Relaxed structures: Pnma Ir3Si4(100) on C2/c Ta2O5(100)

4 cells of Ir3Si4(100) on 3 of Ta2O5(100), with [001] along [001]; the film is strained by −1.7% and −4.8% in the plane and +1.8% along its normal. The learned potential PET-MAD placed the film on the substrate, for up to three pairs of terminations. DFT then relaxed up to 6 Å on each side of the interface, with the rest of the substrate held and the rest of the film rigid, and the same atoms of each slab alone.

The strained slab of Pnma Ir3Si4(100) alone (48 Ir and 64 Si atoms), relaxed in r2SCAN+rVV10:
112
Lattice="0 5.5109 0 -14.5134 0 0 0 0 32" pbc="T T F"
Si -12.028 2.242 6.883
Si -8.4 2.242 6.883
Si -4.772 2.242 6.883
Si -1.143 2.242 6.883
Si -13.842 5.171 7.786
Si -10.214 5.171 7.786
Si -6.586 5.171 7.786
Si -2.957 5.171 7.786
Ir -13.843 1.868 8.442
Ir -10.214 1.868 8.442
Ir -6.586 1.868 8.442
Ir -2.958 1.868 8.442
Ir -12.028 3.987 8.522
Ir -8.4 3.987 8.522
Ir -4.771 3.987 8.522
Ir -1.143 3.987 8.522
Si -12.028 0.669 9.46
Si -8.4 0.669 9.46
Si -4.772 0.669 9.46
Si -1.143 0.669 9.46
Si -13.842 3.474 10.275
Si -10.214 3.474 10.275
Si -6.586 3.474 10.275
Si -2.957 3.474 10.275
Ir -12.028 4.69 11.339
Ir -8.4 4.69 11.339
Ir -4.771 4.69 11.339
Ir -1.143 4.69 11.339
Ir -13.842 1.294 11.353
Ir -10.214 1.294 11.353
Ir -6.586 1.294 11.353
Ir -2.957 1.294 11.353
Si -12.028 2.504 11.964
Si -8.4 2.504 11.964
Si -4.771 2.504 11.964
Si -1.143 2.504 11.964
Si -13.842 5.05 12.988
Si -10.214 5.05 12.988
Si -6.585 5.05 12.988
Si -2.957 5.05 12.988
Si -13.842 2.015 13.742
Si -10.214 2.015 13.742
Si -6.585 2.015 13.742
Si -2.957 2.015 13.742
Ir -12.029 3.598 14.11
Ir -8.4 3.598 14.11
Ir -4.772 3.598 14.11
Ir -1.144 3.598 14.11
Ir -13.843 0.171 15.311
Ir -10.214 0.171 15.311
Ir -6.586 0.171 15.311
Ir -2.958 0.171 15.311
Si -12.029 1.754 15.681
Si -8.4 1.754 15.681
Si -4.772 1.754 15.681
Si -1.144 1.754 15.681
Si -12.028 4.233 16.433
Si -8.4 4.233 16.433
Si -4.771 4.233 16.433
Si -1.143 4.233 16.433
Si -13.843 1.281 17.439
Si -10.215 1.281 17.439
Si -6.586 1.281 17.439
Si -2.958 1.281 17.439
Ir -12.029 2.494 18.071
Ir -8.401 2.494 18.071
Ir -4.772 2.494 18.071
Ir -1.144 2.494 18.071
Ir -13.841 4.606 18.088
Ir -10.213 4.606 18.088
Ir -6.585 4.606 18.088
Ir -2.956 4.606 18.088
Si -12.028 0.292 19.113
Si -8.399 0.292 19.113
Si -4.771 0.292 19.113
Si -1.143 0.292 19.113
Si -13.842 3.048 19.905
Si -10.214 3.048 19.905
Si -6.585 3.048 19.905
Si -2.957 3.048 19.905
Ir -12.03 1.846 20.909
Ir -8.401 1.846 20.909
Ir -4.773 1.846 20.909
Ir -1.145 1.846 20.909
Ir -13.845 5.262 20.932
Ir -10.216 5.262 20.932
Ir -6.588 5.262 20.932
Ir -2.959 5.262 20.932
Si -12.028 4.043 21.583
Si -8.4 4.043 21.583
Si -4.772 4.043 21.583
Si -1.143 4.043 21.583
Si -13.842 1.524 22.584
Si -10.213 1.524 22.584
Si -6.585 1.524 22.584
Si -2.957 1.524 22.584
Si -13.843 4.502 23.353
Si -10.214 4.502 23.353
Si -6.586 4.502 23.353
Si -2.958 4.502 23.353
Ir -12.029 3.007 23.686
Ir -8.401 3.007 23.686
Ir -4.772 3.007 23.686
Ir -1.144 3.007 23.686
Ir -13.842 0.798 24.784
Ir -10.214 0.798 24.784
Ir -6.586 0.798 24.784
Ir -2.957 0.798 24.784
Si -12.027 4.905 25.151
Si -8.399 4.905 25.151
Si -4.77 4.905 25.151
Si -1.142 4.905 25.151

The interface (48 Ir, 90 O, 64 Si and 36 Ta atoms), relaxed in r2SCAN+rVV10:
238
Lattice="0 5.5109 0 -14.5134 0 0 0 0 51.2" pbc="T T F"
O -9.824 2.388 6.806
O -4.986 2.388 6.806
O -0.148 2.388 6.806
O -14.376 5.141 6.807
O -9.538 5.141 6.807
O -4.7 5.141 6.807
Ta -10.759 0.892 7.613
Ta -5.921 0.892 7.613
Ta -1.083 0.892 7.613
O -12.244 2.119 7.62
O -7.406 2.119 7.62
O -2.568 2.119 7.62
Ta -13.44 3.646 7.614
Ta -8.602 3.646 7.614
Ta -3.764 3.646 7.614
O -11.958 4.876 7.619
O -7.12 4.876 7.619
O -2.282 4.876 7.619
O -10.171 0.986 9.408
O -5.333 0.986 9.408
O -0.495 0.986 9.408
O -14.022 3.737 9.411
O -9.184 3.737 9.411
O -4.346 3.737 9.411
O -12.374 0.108 10.748
O -7.536 0.108 10.748
O -2.699 0.108 10.748
O -11.815 2.864 10.748
O -6.977 2.864 10.748
O -2.139 2.864 10.748
Ta -10.869 1.339 11.142
Ta -6.031 1.339 11.142
Ta -1.193 1.339 11.142
Ta -13.318 4.095 11.142
Ta -8.48 4.095 11.142
Ta -3.643 4.095 11.142
O -14.166 2.291 11.957
O -9.328 2.291 11.957
O -4.49 2.291 11.957
O -10.023 5.046 11.957
O -5.186 5.046 11.957
O -0.348 5.046 11.957
O -11.747 1.221 13.061
O -6.909 1.221 13.061
O -2.071 1.221 13.061
O -12.442 3.976 13.061
O -7.604 3.976 13.061
O -2.767 3.976 13.061
Ta -13.282 2.188 13.878
Ta -8.444 2.188 13.878
Ta -3.607 2.188 13.878
Ta -10.907 4.943 13.878
Ta -6.069 4.943 13.878
Ta -1.231 4.943 13.878
O -14.24 0.659 14.263
O -9.402 0.659 14.263
O -4.565 0.659 14.263
O -9.949 3.414 14.263
O -5.111 3.414 14.263
O -0.273 3.414 14.263
O -12.554 2.548 15.608
O -7.716 2.548 15.608
O -2.879 2.548 15.608
O -11.635 5.304 15.608
O -6.797 5.304 15.608
O -1.959 5.304 15.608
O -9.949 1.682 16.954
O -5.111 1.682 16.954
O -0.273 1.682 16.954
O -14.24 4.437 16.954
O -9.402 4.437 16.954
O -4.565 4.437 16.954
Ta -10.907 0.153 17.339
Ta -6.069 0.153 17.339
Ta -1.231 0.153 17.339
Ta -13.282 2.908 17.339
Ta -8.444 2.908 17.339
Ta -3.607 2.908 17.339
O -12.442 1.12 18.156
O -7.604 1.12 18.156
O -2.767 1.12 18.156
O -11.747 3.876 18.156
O -6.909 3.876 18.156
O -2.071 3.876 18.156
O -10.03 0.04 19.26
O -0.357 0.049 19.26
O -5.181 0.053 19.273
O -14.178 2.816 19.27
O -9.319 2.811 19.262
O -4.493 2.808 19.27
Ta -13.28 1.013 20.027
Ta -8.475 1.012 20.013
Ta -3.628 1.023 20.052
Ta -6.024 3.772 20.11
Ta -1.165 3.791 20.108
Ta -10.825 3.788 20.177
O -7.532 4.998 20.443
O -11.837 2.239 20.487
O -6.987 2.241 20.49
O -2.157 2.27 20.477
O -12.387 4.99 20.461
O -2.692 5.013 20.478
O -9.306 1.382 21.7
O -14.14 1.325 21.753
O -4.37 1.307 21.83
O -5.375 4.037 21.881
O -10.209 4.164 21.866
O -0.521 4.162 21.877
O -12.484 3.252 23.02
O -7.418 5.424 23.157
O -2.458 2.877 23.297
O -11.77 0.531 23.399
Ta -13.333 1.606 23.391
Ta -8.754 1.367 23.462
Ta -3.755 1.488 23.57
Ta -6.208 4.105 23.634
O -7.317 2.578 23.701
Ta -1.157 4.163 23.69
O -2.354 0.16 23.796
Ta -11.079 4.236 23.8
O -9.95 2.685 24.081
O -14.097 5.476 24.342
O -5.095 0.201 24.422
O -0.117 2.639 24.421
O -4.739 2.868 24.407
O -9.529 5.47 24.559
Si -13.343 5.154 25.891
Si -5.739 5.376 26.016
Si -9.433 4.848 26.175
Si -2.336 4.666 26.348
Ir -11.584 3.674 26.351
Ir -0.343 3.437 26.478
Ir -7.364 3.698 26.493
Ir -4.34 3.525 26.557
Ir -2.276 1.195 27.614
Ir -9.492 1.319 27.648
Ir -13.21 1.385 27.552
Ir -5.88 1.457 27.695
Si -11.369 5.416 27.873
Si -4.15 5.332 28.031
Si -0.417 5.282 27.957
Si -7.638 5.406 27.987
Si -11.328 2.853 28.64
Si -0.456 2.814 28.736
Si -7.72 2.866 28.703
Si -4.062 2.849 28.753
Si -13.138 0.331 29.67
Si -9.538 0.31 29.718
Si -2.245 0.295 29.743
Si -5.897 0.323 29.772
Ir -11.347 4.609 30.336
Ir -13.126 2.487 30.408
Ir -9.537 2.498 30.404
Ir -2.251 2.494 30.403
Ir -7.723 4.615 30.374
Ir -4.074 4.617 30.412
Ir -0.413 4.61 30.377
Ir -5.901 2.499 30.452
Si -11.334 1.268 31.398
Si -7.724 1.294 31.411
Si -4.072 1.297 31.421
Si -0.428 1.285 31.404
Si -13.146 4.059 32.234
Si -9.518 4.059 32.234
Si -5.889 4.059 32.234
Si -2.261 4.059 32.234
Ir -13.145 1.857 33.275
Ir -9.517 1.857 33.275
Ir -5.888 1.857 33.275
Ir -2.26 1.857 33.275
Ir -11.332 5.255 33.256
Ir -7.703 5.255 33.256
Ir -4.075 5.255 33.256
Ir -0.447 5.255 33.256
Si -11.331 3.07 33.908
Si -7.703 3.07 33.908
Si -4.074 3.07 33.908
Si -0.446 3.07 33.908
Si -13.146 0.121 34.912
Si -9.518 0.121 34.912
Si -5.889 0.121 34.912
Si -2.261 0.121 34.912
Si -13.146 2.597 35.667
Si -9.518 2.597 35.667
Si -5.889 2.597 35.667
Si -2.261 2.597 35.667
Ir -11.333 4.179 36.035
Ir -7.704 4.179 36.035
Ir -4.076 4.179 36.035
Ir -0.448 4.179 36.035
Ir -13.147 0.753 37.236
Ir -9.518 0.753 37.236
Ir -5.89 0.753 37.236
Ir -2.262 0.753 37.236
Si -11.333 2.336 37.606
Si -7.704 2.336 37.606
Si -4.076 2.336 37.606
Si -0.448 2.336 37.606
Si -11.332 4.814 38.358
Si -7.704 4.814 38.358
Si -4.075 4.814 38.358
Si -0.447 4.814 38.358
Si -13.149 1.866 39.372
Si -9.521 1.866 39.372
Si -5.892 1.866 39.372
Si -2.264 1.866 39.372
Ir -11.336 3.072 40.002
Ir -7.708 3.072 40.002
Ir -4.079 3.072 40.002
Ir -0.451 3.072 40.002
Ir -13.15 5.169 39.965
Ir -9.521 5.169 39.965
Ir -5.893 5.169 39.965
Ir -2.265 5.169 39.965
Si -11.335 0.874 41.043
Si -7.707 0.874 41.043
Si -4.078 0.874 41.043
Si -0.45 0.874 41.043
Si -13.151 3.686 41.88
Si -9.523 3.686 41.88
Si -5.894 3.686 41.88
Si -2.266 3.686 41.88
Ir -13.149 0.411 42.784
Ir -9.521 0.411 42.784
Ir -5.892 0.411 42.784
Ir -2.264 0.411 42.784
Ir -11.337 2.494 42.884
Ir -7.708 2.494 42.884
Ir -4.08 2.494 42.884
Ir -0.452 2.494 42.884
Si -11.334 4.714 43.517
Si -7.705 4.714 43.517
Si -4.077 4.714 43.517
Si -0.449 4.714 43.517
Si -13.149 2.039 44.497
Si -9.52 2.039 44.497
Si -5.892 2.039 44.497
Si -2.264 2.039 44.497

The strained slab of Pnma Ir3Si4(100) alone (48 Ir and 64 Si atoms), relaxed in r2SCAN+rVV10:
112
Lattice="0 5.5109 0 -14.5134 0 0 0 0 32" pbc="T T F"
Si -13.086 5.207 6.693
Si -5.829 5.207 6.693
Si -9.458 4.675 6.955
Si -2.201 4.675 6.956
Ir -11.507 3.568 7.237
Ir -7.408 3.569 7.237
Ir -4.251 3.569 7.237
Ir -0.151 3.569 7.237
Ir -9.458 1.259 8.324
Ir -2.201 1.259 8.324
Ir -13.086 1.429 8.329
Ir -5.829 1.429 8.329
Si -11.317 5.37 8.653
Si -7.598 5.37 8.653
Si -4.061 5.37 8.653
Si -0.341 5.37 8.653
Si -11.255 2.823 9.425
Si -7.659 2.823 9.425
Si -3.998 2.823 9.425
Si -0.403 2.823 9.424
Si -13.086 0.32 10.419
Si -9.457 0.301 10.423
Si -5.829 0.32 10.419
Si -2.201 0.301 10.422
Ir -13.086 2.49 11.13
Ir -9.457 2.492 11.105
Ir -5.829 2.49 11.13
Ir -2.2 2.492 11.105
Ir -11.275 4.61 11.065
Ir -7.64 4.61 11.065
Ir -4.018 4.61 11.065
Ir -0.383 4.61 11.065
Si -11.272 1.28 12.109
Si -7.642 1.28 12.109
Si -4.015 1.28 12.109
Si -0.386 1.28 12.109
Si -13.085 4.055 12.931
Si -9.457 4.055 12.931
Si -5.828 4.055 12.931
Si -2.2 4.055 12.931
Ir -13.084 1.853 13.972
Ir -9.455 1.853 13.972
Ir -5.827 1.853 13.972
Ir -2.199 1.853 13.972
Ir -11.27 5.251 13.954
Ir -7.642 5.251 13.954
Ir -4.014 5.251 13.954
Ir -0.385 5.251 13.954
Si -11.27 3.067 14.606
Si -7.641 3.067 14.606
Si -4.013 3.067 14.606
Si -0.385 3.067 14.606
Si -13.085 0.117 15.61
Si -9.456 0.117 15.61
Si -5.828 0.117 15.61
Si -2.2 0.117 15.61
Si -13.085 2.593 16.364
Si -9.456 2.593 16.364
Si -5.828 2.593 16.364
Si -2.2 2.593 16.364
Ir -11.271 4.176 16.732
Ir -7.643 4.176 16.732
Ir -4.015 4.176 16.732
Ir -0.386 4.176 16.732
Ir -13.085 0.75 17.933
Ir -9.457 0.75 17.933
Ir -5.829 0.75 17.933
Ir -2.2 0.75 17.933
Si -11.271 2.333 18.303
Si -7.643 2.333 18.303
Si -4.015 2.333 18.303
Si -0.386 2.333 18.303
Si -11.271 4.811 19.055
Si -7.642 4.811 19.055
Si -4.014 4.811 19.055
Si -0.386 4.811 19.055
Si -13.088 1.862 20.07
Si -9.459 1.862 20.07
Si -5.831 1.862 20.07
Si -2.203 1.862 20.07
Ir -11.275 3.068 20.7
Ir -7.646 3.068 20.7
Ir -4.018 3.068 20.7
Ir -0.39 3.068 20.7
Ir -13.088 5.166 20.663
Ir -9.46 5.166 20.663
Ir -5.832 5.166 20.663
Ir -2.203 5.166 20.663
Si -11.274 0.871 21.741
Si -7.646 0.871 21.741
Si -4.017 0.871 21.741
Si -0.389 0.871 21.741
Si -13.089 3.682 22.578
Si -9.461 3.682 22.578
Si -5.833 3.682 22.578
Si -2.204 3.682 22.578
Ir -13.088 0.408 23.481
Ir -9.459 0.408 23.481
Ir -5.831 0.408 23.481
Ir -2.203 0.408 23.481
Ir -11.275 2.491 23.581
Ir -7.647 2.491 23.581
Ir -4.019 2.491 23.581
Ir -0.39 2.491 23.581
Si -11.273 4.711 24.215
Si -7.644 4.711 24.215
Si -4.016 4.711 24.215
Si -0.388 4.711 24.215
Si -13.087 2.035 25.195
Si -9.459 2.035 25.195
Si -5.831 2.035 25.195
Si -2.202 2.035 25.195

The interface (48 Ir, 90 O, 64 Si and 36 Ta atoms), relaxed in r2SCAN+rVV10:
238
Lattice="0 5.5109 0 -14.5134 0 0 0 0 50.4" pbc="T T F"
O -9.824 2.388 6.568
O -4.986 2.388 6.568
O -0.148 2.388 6.568
O -14.376 5.141 6.57
O -9.538 5.141 6.57
O -4.7 5.141 6.57
Ta -10.759 0.892 7.375
Ta -5.921 0.892 7.375
Ta -1.083 0.892 7.375
O -12.244 2.119 7.383
O -7.406 2.119 7.383
O -2.568 2.119 7.383
Ta -13.44 3.646 7.377
Ta -8.602 3.646 7.377
Ta -3.764 3.646 7.377
O -11.958 4.876 7.382
O -7.12 4.876 7.382
O -2.282 4.876 7.382
O -10.171 0.986 9.17
O -5.333 0.986 9.17
O -0.495 0.986 9.17
O -14.022 3.737 9.173
O -9.184 3.737 9.173
O -4.346 3.737 9.173
O -12.374 0.108 10.51
O -7.536 0.108 10.51
O -2.699 0.108 10.51
O -11.815 2.864 10.51
O -6.977 2.864 10.51
O -2.139 2.864 10.51
Ta -10.869 1.339 10.904
Ta -6.031 1.339 10.904
Ta -1.193 1.339 10.904
Ta -13.318 4.095 10.905
Ta -8.48 4.095 10.905
Ta -3.643 4.095 10.905
O -14.166 2.291 11.719
O -9.328 2.291 11.719
O -4.49 2.291 11.719
O -10.023 5.046 11.719
O -5.186 5.046 11.719
O -0.348 5.046 11.719
O -11.747 1.221 12.823
O -6.909 1.221 12.823
O -2.071 1.221 12.823
O -12.442 3.976 12.823
O -7.604 3.976 12.823
O -2.767 3.976 12.823
Ta -13.282 2.188 13.64
Ta -8.444 2.188 13.64
Ta -3.607 2.188 13.64
Ta -10.907 4.943 13.64
Ta -6.069 4.943 13.64
Ta -1.231 4.943 13.64
O -14.24 0.659 14.025
O -9.402 0.659 14.025
O -4.565 0.659 14.025
O -9.949 3.414 14.025
O -5.111 3.414 14.025
O -0.273 3.414 14.025
O -12.554 2.548 15.371
O -7.716 2.548 15.371
O -2.879 2.548 15.371
O -11.635 5.304 15.371
O -6.797 5.304 15.371
O -1.959 5.304 15.371
O -9.949 1.682 16.716
O -5.111 1.682 16.716
O -0.273 1.682 16.716
O -14.24 4.437 16.716
O -9.402 4.437 16.716
O -4.565 4.437 16.716
Ta -10.907 0.153 17.101
Ta -6.069 0.153 17.101
Ta -1.231 0.153 17.101
Ta -13.282 2.908 17.101
Ta -8.444 2.908 17.101
Ta -3.607 2.908 17.101
O -12.442 1.12 17.918
O -7.604 1.12 17.918
O -2.767 1.12 17.918
O -11.747 3.876 17.918
O -6.909 3.876 17.918
O -2.071 3.876 17.918
O -10.021 0.036 19.012
O -0.36 0.047 19.035
O -5.193 0.07 19.029
O -14.182 2.813 19.044
O -9.31 2.811 19.017
O -4.497 2.811 19.028
Ta -13.294 1.016 19.834
Ta -8.48 0.997 19.754
Ta -6.039 3.764 19.823
Ta -3.641 1.024 19.851
Ta -10.83 3.784 19.935
Ta -1.179 3.787 19.855
O -11.827 2.241 20.244
O -6.974 2.237 20.243
O -2.166 2.264 20.242
O -12.373 4.991 20.228
O -7.537 4.994 20.223
O -2.721 5.002 20.215
O -9.336 1.372 21.424
O -14.069 1.323 21.561
O -5.307 4.139 21.567
O -10.165 4.152 21.615
O -0.606 4.174 21.644
O -4.317 1.312 21.652
O -12.424 3.293 22.852
O -7.081 0.384 23.047
O -7.556 3.12 22.976
O -11.749 0.537 23.143
Ta -8.636 1.567 23.113
Ta -13.29 1.682 23.247
O -2.65 3.018 23.276
Ta -6.112 4.254 23.261
Ta -3.797 1.554 23.432
O -2.365 0.23 23.504
Ta -1.141 4.213 23.466
Ta -10.979 4.307 23.536
O -9.912 2.664 23.928
O -5.165 2.734 24.064
O -0.218 2.659 24.053
O -14.116 5.427 24.07
O -9.32 5.508 24.158
O -4.932 0.012 24.393
Si -13.247 5.44 25.581
Si -9.372 5.114 25.801
Ir -11.459 4.04 26.018
Si -5.584 5.333 25.983
Si -2.066 5.208 26.152
Ir -12.768 1.976 26.853
Ir -5.676 2.089 26.917
Ir -7.52 4.22 26.87
Ir -2.109 2.041 26.954
Ir -9.625 2.064 26.98
Ir -0.137 4.147 27.028
Si -7.631 0.986 27.215
Ir -3.901 4.088 27.166
Si -11.192 0.423 27.319
Si -0.19 0.926 27.402
Si -3.897 0.839 27.488
Si -12.833 3.749 28.53
Si -9.332 3.842 28.538
Si -5.762 3.885 28.614
Si -1.993 3.857 28.583
Si -12.899 1.287 29.226
Si -9.368 1.307 29.219
Si -5.731 1.341 29.24
Si -2.045 1.332 29.289
Ir -11.121 5.203 29.616
Ir -7.517 5.303 29.639
Ir -3.889 5.324 29.715
Ir -0.242 5.299 29.684
Ir -12.92 3.157 30.861
Ir -9.325 3.159 30.852
Ir -5.71 3.185 30.872
Ir -2.053 3.187 30.877
Si -11.124 1.569 31.218
Si -7.522 1.604 31.214
Si -3.882 1.627 31.24
Si -0.225 1.612 31.222
Si -11.13 4.63 31.991
Si -7.502 4.63 31.991
Si -3.873 4.63 31.991
Si -0.245 4.63 31.991
Si -12.944 2.071 32.996
Si -9.315 2.071 32.996
Si -5.687 2.071 32.996
Si -2.059 2.071 32.996
Ir -11.13 0.857 33.629
Ir -7.501 0.857 33.629
Ir -3.873 0.857 33.629
Ir -0.245 0.857 33.629
Ir -12.945 4.256 33.648
Ir -9.316 4.256 33.648
Ir -5.688 4.256 33.648
Ir -2.06 4.256 33.648
Si -11.13 3.059 34.67
Si -7.501 3.059 34.67
Si -3.873 3.059 34.67
Si -0.245 3.059 34.67
Si -12.944 0.303 35.463
Si -9.316 0.303 35.463
Si -5.688 0.303 35.463
Si -2.059 0.303 35.463
Ir -11.13 1.499 36.486
Ir -7.502 1.499 36.486
Ir -3.873 1.499 36.486
Ir -0.245 1.499 36.486
Ir -12.943 3.612 36.504
Ir -9.315 3.612 36.504
Ir -5.687 3.612 36.504
Ir -2.058 3.612 36.504
Si -11.129 4.826 37.137
Si -7.501 4.826 37.137
Si -3.873 4.826 37.137
Si -0.244 4.826 37.137
Si -12.944 1.876 38.142
Si -9.316 1.876 38.142
Si -5.688 1.876 38.142
Si -2.059 1.876 38.142
Si -12.944 4.352 38.896
Si -9.316 4.352 38.896
Si -5.688 4.352 38.896
Si -2.059 4.352 38.896
Ir -11.132 0.427 39.262
Ir -7.504 0.427 39.262
Ir -3.876 0.427 39.262
Ir -0.247 0.427 39.262
Ir -12.947 2.542 40.448
Ir -9.318 2.542 40.448
Ir -5.69 2.542 40.448
Ir -2.062 2.542 40.448
Si -11.133 4.086 40.876
Si -7.505 4.086 40.876
Si -3.876 4.086 40.876
Si -0.248 4.086 40.876
Si -11.133 1.075 41.556
Si -7.505 1.075 41.556
Si -3.877 1.075 41.556
Si -0.248 1.075 41.556
Si -12.953 3.6 42.697
Si -9.324 3.6 42.697
Si -5.696 3.6 42.697
Si -2.068 3.6 42.697
Ir -12.95 1.349 43.1
Ir -9.322 1.349 43.1
Ir -5.694 1.349 43.1
Ir -2.065 1.349 43.1
Ir -11.139 4.81 43.227
Ir -7.51 4.81 43.227
Ir -3.882 4.81 43.227
Ir -0.254 4.81 43.227
Si -11.136 2.523 44.123
Si -7.508 2.523 44.123
Si -3.88 2.523 44.123
Si -0.251 2.523 44.123

The strained slab of Pnma Ir3Si4(100) alone (48 Ir and 64 Si atoms), relaxed in r2SCAN+rVV10:
112
Lattice="0 5.5109 0 -14.5134 0 0 0 0 32" pbc="T T F"
Si -12.887 5.37 6.903
Si -9.259 5.37 6.903
Si -5.63 5.37 6.903
Si -2.002 5.37 6.903
Ir -12.887 2.159 7.853
Ir -9.259 2.159 7.853
Ir -5.63 2.159 7.853
Ir -2.002 2.159 7.853
Ir -11.073 4.221 7.949
Ir -7.444 4.221 7.949
Ir -3.816 4.221 7.949
Ir -0.188 4.221 7.949
Si -11.073 0.953 8.314
Si -7.444 0.953 8.314
Si -3.816 0.953 8.314
Si -0.188 0.953 8.314
Si -12.887 3.947 9.502
Si -9.258 3.947 9.502
Si -5.63 3.947 9.502
Si -2.002 3.947 9.502
Si -12.887 1.437 10.179
Si -9.259 1.437 10.179
Si -5.63 1.437 10.179
Si -2.002 1.437 10.179
Ir -11.073 5.402 10.598
Ir -7.444 5.402 10.598
Ir -3.816 5.402 10.598
Ir -0.188 5.402 10.598
Ir -12.887 3.283 11.793
Ir -9.259 3.283 11.793
Ir -5.63 3.283 11.793
Ir -2.002 3.283 11.793
Si -11.073 1.714 12.158
Si -7.444 1.714 12.158
Si -3.816 1.714 12.158
Si -0.188 1.714 12.158
Si -11.073 4.736 12.921
Si -7.445 4.736 12.921
Si -3.817 4.736 12.921
Si -0.188 4.736 12.921
Si -12.887 2.176 13.926
Si -9.258 2.176 13.926
Si -5.63 2.176 13.926
Si -2.002 2.176 13.926
Ir -11.073 0.963 14.559
Ir -7.445 0.963 14.559
Ir -3.816 0.963 14.559
Ir -0.188 0.963 14.559
Ir -12.888 4.361 14.578
Ir -9.26 4.361 14.578
Ir -5.631 4.361 14.578
Ir -2.003 4.361 14.578
Si -11.073 3.165 15.6
Si -7.445 3.165 15.6
Si -3.816 3.165 15.6
Si -0.188 3.165 15.6
Si -12.888 0.409 16.393
Si -9.259 0.409 16.393
Si -5.631 0.409 16.393
Si -2.003 0.409 16.393
Ir -11.073 1.605 17.416
Ir -7.445 1.605 17.416
Ir -3.817 1.605 17.416
Ir -0.188 1.605 17.416
Ir -12.886 3.718 17.434
Ir -9.258 3.718 17.434
Ir -5.63 3.718 17.434
Ir -2.001 3.718 17.434
Si -11.072 4.931 18.067
Si -7.444 4.931 18.067
Si -3.816 4.931 18.067
Si -0.187 4.931 18.067
Si -12.888 1.982 19.072
Si -9.259 1.982 19.072
Si -5.631 1.982 19.072
Si -2.002 1.982 19.072
Si -12.888 4.458 19.826
Si -9.259 4.458 19.826
Si -5.631 4.458 19.826
Si -2.003 4.458 19.826
Ir -11.075 0.532 20.192
Ir -7.447 0.532 20.192
Ir -3.819 0.532 20.192
Ir -0.19 0.532 20.192
Ir -12.89 2.647 21.378
Ir -9.261 2.647 21.378
Ir -5.633 2.647 21.378
Ir -2.005 2.647 21.378
Si -11.076 4.191 21.806
Si -7.448 4.191 21.806
Si -3.82 4.191 21.806
Si -0.191 4.191 21.806
Si -11.077 1.18 22.486
Si -7.448 1.18 22.486
Si -3.82 1.18 22.486
Si -0.192 1.18 22.486
Si -12.896 3.705 23.627
Si -9.268 3.705 23.627
Si -5.639 3.705 23.627
Si -2.011 3.705 23.627
Ir -12.894 1.454 24.03
Ir -9.265 1.454 24.03
Ir -5.637 1.454 24.03
Ir -2.009 1.454 24.03
Ir -11.082 4.916 24.157
Ir -7.453 4.916 24.157
Ir -3.825 4.916 24.157
Ir -0.197 4.916 24.157
Si -11.079 2.628 25.053
Si -7.451 2.628 25.053
Si -3.823 2.628 25.053
Si -0.194 2.628 25.053
